Relaxed surfaces of Cu2In2ZnS5 (C2221)

Miller indices refer to the conventional cell with roughly a = 27.6 Å, b = 5.5 Å, c = 5.5 Å. A slab's termination, or an adsorbate's site, needn't be the most stable one. Unless it was free, the lattice is the bulk crystal's, which may come from another functional.

A (011) slab (24 Cu, 24 In, 60 S and 12 Zn atoms), relaxed in r2SCAN:
120
Lattice="7.7696 0 0 0 27.6593 0 0 0 24.2742" pbc="T T F"
S 3.648 0.061 7.033
S 0.251 16.491 7.033
S 0.036 0.12 7.139
S 7.712 5.678 7.113
S 4.089 10.927 7.134
S 3.817 5.693 7.228
S 3.844 16.598 7.154
S 4.056 22.057 7.161
S 7.668 22.09 7.174
S 7.679 10.996 7.256
In 5.65 1.105 7.748
In 6.02 17.56 7.707
In 1.987 23.128 7.737
Cu 1.912 1.166 7.809
Zn 5.836 6.643 7.812
Zn 1.807 6.667 7.82
In 2.081 11.97 7.822
Cu 1.965 17.652 7.784
Cu 5.855 23.203 7.805
Cu 5.808 12.079 7.888
Cu 7.748 15.389 9.001
Cu 3.926 26.562 8.971
Cu 7.719 4.484 9.055
Cu 3.807 9.833 9.112
S 1.968 19.474 9.083
Zn 3.954 20.758 9.071
Zn 7.767 20.792 9.093
S 5.708 25.025 9.083
In 0.052 26.339 9.145
S 1.726 2.937 9.158
In 3.813 4.261 9.241
S 5.938 13.897 9.177
In 3.82 15.221 9.208
S 5.928 2.967 9.333
In 7.646 9.644 9.319
S 5.873 19.437 9.281
S 2.147 25.029 9.271
S 2.002 8.348 9.368
S 5.59 8.297 9.38
S 1.757 13.866 9.357
S 3.964 0.112 10.987
S 7.692 16.652 10.994
S 3.811 22.1 11.045
Cu 1.981 23.524 11.026
Cu 5.828 1.494 11.124
S 7.715 5.673 11.085
S 3.751 11.092 11.103
Cu 5.837 18.033 11.121
In 1.957 18.084 11.149
S 0.122 22.14 11.052
In 5.835 23.545 11.096
S 7.635 0.049 11.237
In 1.89 1.486 11.185
Cu 1.886 12.47 11.203
S 3.811 5.629 11.339
Zn 1.892 6.994 11.297
Zn 5.751 6.957 11.309
In 5.8 12.509 11.252
S 3.988 16.654 11.257
S 0.052 11.063 11.37
S 5.858 19.459 12.936
S 1.847 24.893 12.904
S 5.681 2.824 13.017
S 2.034 13.879 13.037
Zn 0.008 20.824 12.977
Zn 3.918 20.787 12.966
In 3.869 26.338 13.022
In 7.712 4.254 13.125
In 0.01 15.315 13.089
Cu 0.013 26.299 13.071
Cu 3.832 4.203 13.153
S 1.778 8.31 13.222
S 5.858 8.271 13.229
In 3.834 9.715 13.178
Cu 7.688 9.695 13.248
Cu 3.841 15.324 13.15
S 1.954 19.502 13.189
S 5.918 24.922 13.172
S 1.977 2.823 13.28
S 5.705 13.942 13.287
S 0.142 0.036 14.918
S 3.741 16.797 14.941
S 4.079 22.126 14.894
S 7.667 22.178 14.906
S 3.796 5.607 14.993
S 7.522 11.199 15.003
In 5.856 18.091 15.033
In 2.023 23.473 14.956
S 3.731 0.068 15.098
In 5.849 1.391 15.066
In 1.848 12.509 15.129
S 0.174 16.767 15.116
S 7.701 5.644 15.191
Zn 5.715 6.929 15.203
Zn 1.902 6.962 15.181
S 3.961 11.195 15.191
Cu 1.95 18.314 15.219
Cu 5.862 23.663 15.162
Cu 1.921 1.559 15.273
Cu 5.743 12.732 15.303
Cu 3.861 25.909 16.386
Cu 7.704 3.822 16.49
In 7.682 9.298 16.537
Cu 3.814 9.373 16.47
In 4.019 14.935 16.526
Cu 7.757 14.996 16.465
Zn 0.092 20.496 16.454
Zn 3.833 20.473 16.462
In 7.588 25.8 16.452
In 3.649 3.73 16.567
S 5.852 19.523 17.046
S 1.99 24.826 17.018
S 5.825 2.768 17.121
S 5.613 8.228 17.113
S 2.001 8.261 17.1
S 1.864 13.949 17.136
S 5.58 24.757 17.141
S 1.648 2.661 17.241
S 6.021 13.891 17.241
S 1.957 19.507 17.161

A (401) slab (12 Cu, 12 In, 30 S and 6 Zn atoms), relaxed in r2SCAN with the first 22 atoms held:
60
Lattice="5.4994 0 0 -2.7497 17.6564 0 0 0 27.1539" pbc="T T F"
S 1.374 7.287 11.386
Cu 2.75 9.139 11.469
S 1.532 11.089 11.673
Cu 2.75 13.039 11.877
S 1.374 14.892 11.959
In 2.75 16.935 12.288
S 4.048 1.275 12.55
Zn 0 3.112 12.749
S 4.201 5.045 13.061
Cu 0 6.946 13.21
S 4.125 8.799 13.291
In 0 10.846 13.618
S -1.532 12.795 13.822
In 0 14.745 14.027
Cu 2.75 0.988 14.435
S -1.374 16.791 14.353
S 1.452 2.889 14.583
Zn 2.75 4.822 14.896
S 1.298 6.659 15.094
In 2.75 8.655 15.356
S 1.374 10.699 15.685
Cu 2.75 12.551 15.768
S 1.314 7.754 7.074
S 1.395 11.494 7.676
Cu 2.744 6.424 7.901
Cu 2.342 9.481 8.037
S 1.292 15.59 8.04
In 2.392 13.54 8.547
S 3.986 1.603 8.554
Zn 2.389 17.392 8.901
S 4.212 5.329 9.01
In 0.142 7.41 9.195
Cu -0.357 3.27 9.363
S 3.989 9.294 9.544
In -0.015 11.227 9.708
Cu 0.134 15.266 9.999
S -1.251 13.38 10.111
S -1.291 17.111 10.286
Zn 2.797 1.434 10.492
S 1.312 3.248 10.812
In 2.757 5.263 11.061
S 1.503 14.502 15.991
S 4.231 0.64 16.205
Cu 2.835 16.381 16.241
In -0.024 2.799 16.593
S 4.014 4.74 16.844
Zn 0.055 6.526 17.15
S -1.285 8.476 17.354
S -1.275 12.192 17.533
Cu 0.126 10.328 17.657
In 2.392 0.53 17.779
In -0.006 14.32 18.016
Cu 2.294 4.49 18.25
S -1.601 16.191 18.264
S 1.335 2.527 18.659
Zn 2.407 8.137 18.74
S 1.262 6.258 19.058
In 2.356 12.005 19.106
S 1.299 9.924 19.589
S 1.415 14.025 19.96

A (111) slab (12 Cu, 12 In, 30 S and 6 Zn atoms), relaxed in r2SCAN with the first 20 atoms held:
60
Lattice="7.7696 0 0 1.9463 13.9654 0 0 0 25.4074" pbc="T T F"
S 5.923 12.63 11.017
S 1.815 12.599 11.237
In 1.923 0.035 11.322
Cu 5.808 0.036 11.322
S 7.752 4.207 11.8
S 3.863 4.177 12.011
Zn 1.923 5.499 12.089
Zn 5.808 5.495 12.089
S 3.756 9.587 12.551
S 7.86 9.556 12.771
Cu 1.923 10.957 12.856
In 5.808 10.958 12.856
S 5.693 1.167 13.331
S 2.03 1.137 13.549
Cu 3.861 2.539 13.635
In 7.746 2.535 13.634
S 1.812 6.531 14.197
S 5.911 6.532 14.194
In 3.861 7.919 14.39
Cu 7.746 7.914 14.39
S 2.019 13.141 7.218
S 5.618 13.083 7.2
S 7.76 4.729 7.871
In 5.707 0.062 7.964
Cu 1.916 0.162 8.004
S 3.879 4.767 7.965
Zn 5.895 5.648 8.663
Zn 1.86 5.651 8.655
S 7.681 10.162 8.675
S 4.077 10.017 8.805
Cu 5.799 11.487 8.82
In 2.085 11.354 8.981
S 1.764 1.775 9.533
Cu 7.741 3.282 9.631
S 5.957 1.752 9.74
In 3.863 3.073 9.761
S 2.042 7.123 10.406
S 5.707 7.111 10.414
In 7.75 8.532 10.479
Cu 3.863 8.556 10.459
S 2.102 12.07 14.84
S 5.699 12.146 15.057
In 7.849 13.435 15.147
Cu 3.806 13.572 15.291
S 3.829 3.649 15.642
S 7.729 3.642 15.856
Zn 5.756 4.938 15.97
Zn 1.927 4.958 15.98
Cu 5.805 10.191 16.109
S 7.727 9.159 16.371
S 3.968 9.077 16.629
Cu 7.72 1.661 16.902
In 3.676 1.583 16.96
In 1.987 10.707 17.013
S 1.676 0.399 17.433
S 5.845 0.538 17.392
Cu 3.842 7.103 17.611
In 7.715 7.075 17.627
S 2.014 5.936 18.085
S 5.665 5.908 18.073
